Relaxed surfaces of Ba3Ga3N5 (C2/c)

Miller indices refer to the conventional cell with roughly a = 16.8 Å, b = 8.3 Å, c = 11.6 Å, beta = 109.9°. A slab's termination, or an adsorbate's site, needn't be the most stable one. Unless it was free, the lattice is the bulk crystal's, which may come from another functional.

A (100) slab (24 Ba, 24 Ga and 40 N atoms), relaxed in r2SCAN:
88
Lattice="8.3327 0 0 0 11.6519 0 0 0 30.199" pbc="T T F"
Ba 0.906 2.789 8.065
Ba 7.427 8.615 8.065
Ba 4.675 3.596 8.199
Ba 3.658 9.422 8.199
N 3.392 1.297 8.818
N 7.413 4.451 8.803
N 4.94 7.123 8.818
N 0.92 10.277 8.803
N 2.267 4.908 9.071
N 6.066 10.734 9.071
Ga 2.038 0.055 9.579
Ga 6.294 5.881 9.579
Ga 4.739 0.261 9.867
Ga 0.562 5.338 9.885
Ga 3.594 6.087 9.867
Ga 7.771 11.164 9.885
N 0.569 1.138 10.39
N 7.764 6.964 10.39
N 4.991 4.756 10.646
N 3.342 10.582 10.646
Ba 2.813 2.915 11.22
Ba 6.99 2.96 11.192
Ba 5.52 8.741 11.22
Ba 1.343 8.786 11.192
N 5.042 1.084 11.636
N 3.29 6.91 11.636
N 0.595 4.737 11.869
N 7.738 10.563 11.869
Ga 0.559 0.487 12.39
Ga 4.682 5.624 12.385
Ga 7.773 6.313 12.39
Ga 3.65 11.45 12.385
Ga 2.026 5.807 12.703
Ga 6.307 11.633 12.703
N 2.242 0.749 13.279
N 6.09 6.575 13.279
N 7.487 1.32 13.559
N 3.397 4.711 13.636
N 0.846 7.146 13.559
N 4.935 10.537 13.636
Ba 4.926 2.422 14.144
Ba 3.407 8.248 14.144
Ba 1.035 3.067 14.426
Ba 7.298 8.893 14.426
Ba 5.201 5.601 15.772
Ba 3.131 11.427 15.772
Ba 7.573 0.42 16.055
Ba 0.76 6.246 16.055
N 5.012 1.522 16.64
N 7.564 3.957 16.563
N 3.32 7.348 16.64
N 0.769 9.783 16.563
N 1.924 2.093 16.92
N 6.409 7.919 16.92
Ga 6.192 2.861 17.496
Ga 2.14 8.687 17.496
Ga 3.607 2.355 17.809
Ga 0.516 3.044 17.814
Ga 4.726 8.181 17.809
Ga 7.817 8.87 17.814
N 4.761 3.93 18.33
N 3.571 9.756 18.33
N 7.457 1.758 18.563
N 0.876 7.584 18.563
Ba 2.824 5.708 19.007
Ba 6.979 5.753 18.979
Ba 5.509 11.534 19.007
Ba 1.353 11.579 18.979
N 0.825 3.911 19.553
N 7.508 9.737 19.553
N 3.598 1.704 19.809
N 4.735 7.53 19.809
Ga 7.76 2.58 20.332
Ga 4.728 3.33 20.314
Ga 0.572 8.406 20.332
Ga 3.605 9.156 20.314
Ga 2.128 2.787 20.62
Ga 6.205 8.613 20.62
N 6.433 3.76 21.128
N 1.899 9.586 21.128
N 0.774 1.545 21.381
N 3.247 4.217 21.396
N 7.559 7.371 21.381
N 5.086 10.043 21.396
Ba 0.508 5.072 22
Ba 7.824 10.898 22
Ba 3.261 0.053 22.134
Ba 5.072 5.879 22.134

A (101) slab (36 Ba, 36 Ga and 60 N atoms), relaxed in r2SCAN with the first 44 atoms held:
132
Lattice="8.3327 0 0 0 23.4483 0 0 0 26.8874" pbc="T T F"
Ba 3.125 1.346 11.823
Ba 1.041 13.07 11.823
N 3.321 7.487 11.865
N 0.845 19.212 11.865
Ba 7.58 0.692 12.056
Ga 0.563 9.805 12.091
Ba 4.919 12.417 12.056
Ga 3.603 21.529 12.091
N 7.472 11.194 12.366
N 5.027 22.918 12.366
Ga 3.629 9.306 12.552
Ga 6.292 9.635 12.639
N 2.235 10.62 12.58
Ga 0.537 21.03 12.552
Ga 6.207 21.359 12.639
N 1.931 22.344 12.58
N 4.934 3.482 12.818
N 7.714 8.268 12.751
N 7.565 15.206 12.818
N 4.785 19.992 12.751
Ba 1.295 6.461 13.444
Ba 5.513 6.461 13.444
Ba 2.871 18.185 13.444
Ba 6.986 18.185 13.444
N 7.714 4.654 14.137
N 4.934 9.44 14.07
N 4.785 16.378 14.137
N 7.565 21.164 14.07
Ga 6.292 3.287 14.249
Ga 6.207 15.011 14.249
N 2.235 2.301 14.307
Ga 3.629 3.616 14.335
N 1.931 14.025 14.307
Ga 0.537 15.34 14.335
N 7.472 1.728 14.522
N 5.027 13.452 14.522
Ba 4.919 0.505 14.831
Ga 0.563 3.117 14.796
Ba 7.58 12.229 14.831
Ga 3.603 14.841 14.796
N 3.321 5.434 15.023
N 0.845 17.158 15.023
Ba 3.125 11.576 15.064
Ba 1.041 23.3 15.064
Ba 5.299 5.837 7.982
Ba 7.2 17.562 7.982
Ba 1.462 5.763 8.062
Ba 2.704 17.487 8.062
N 7.497 0.151 8.369
N 3.293 3.989 8.364
N 5.002 11.875 8.369
N 0.874 15.713 8.364
Ga 4.757 2.637 8.491
Ga 7.742 14.362 8.491
N 6.443 3.375 8.602
N 6.056 15.099 8.602
Ga 7.657 1.898 8.727
Ga 4.842 13.622 8.727
Ga 2.245 2.442 8.925
Ga 1.921 14.166 8.925
N 3.675 1.188 9.034
N 3.381 7.427 8.966
N 0.491 12.912 9.034
N 0.786 19.151 8.966
Ba 3.001 10.632 9.219
Ba 1.166 22.356 9.219
Ba 7.092 10.772 9.312
Ba 5.407 22.496 9.312
N 0.776 2.313 10.038
N 3.39 14.037 10.038
N 0.62 8.972 10.241
N 3.546 20.696 10.241
N 6.117 6.615 10.368
Ga 2.031 7.657 10.386
Ga 4.706 7.904 10.407
N 6.382 18.339 10.368
Ga 2.136 19.381 10.386
Ga 7.793 19.628 10.407
N 0.879 6.064 10.586
N 3.287 17.788 10.586
Ga 7.775 7.462 10.869
Ga 4.724 19.186 10.869
Ba 3.453 4.891 11.015
Ba 0.713 16.615 11.015
Ba 7.416 4.237 11.08
N 5.013 9.712 11.071
Ba 5.083 15.961 11.08
N 7.486 21.436 11.071
N 5.013 3.21 15.816
Ba 7.416 8.685 15.807
N 7.486 14.934 15.816
Ba 5.083 20.409 15.807
Ba 3.453 8.031 15.873
Ba 0.713 19.755 15.873
Ga 7.775 5.46 16.019
Ga 4.724 17.184 16.019
N 0.879 6.858 16.301
N 3.287 18.582 16.301
Ga 4.706 5.018 16.48
Ga 2.031 5.265 16.502
N 6.117 6.307 16.52
Ga 7.793 16.742 16.48
Ga 2.136 16.989 16.502
N 6.382 18.031 16.52
N 0.62 3.95 16.647
N 3.546 15.674 16.647
N 0.776 10.609 16.849
N 3.39 22.333 16.849
Ba 7.092 2.149 17.575
Ba 5.407 13.874 17.575
Ba 3.001 2.29 17.668
Ba 1.166 14.014 17.668
N 0.491 0.01 17.854
N 3.381 5.495 17.922
N 3.675 11.734 17.854
N 0.786 17.219 17.922
Ga 2.245 10.48 17.962
Ga 1.921 22.204 17.962
Ga 7.657 11.024 18.161
Ga 4.842 22.748 18.161
N 6.443 9.547 18.286
N 6.056 21.271 18.286
Ga 4.757 10.284 18.396
Ga 7.742 22.008 18.396
N 5.002 1.046 18.518
N 3.293 8.933 18.523
N 7.497 12.771 18.518
N 0.874 20.657 18.523
Ba 1.462 7.159 18.826
Ba 2.704 18.883 18.826
Ba 5.299 7.084 18.906
Ba 7.2 18.808 18.906
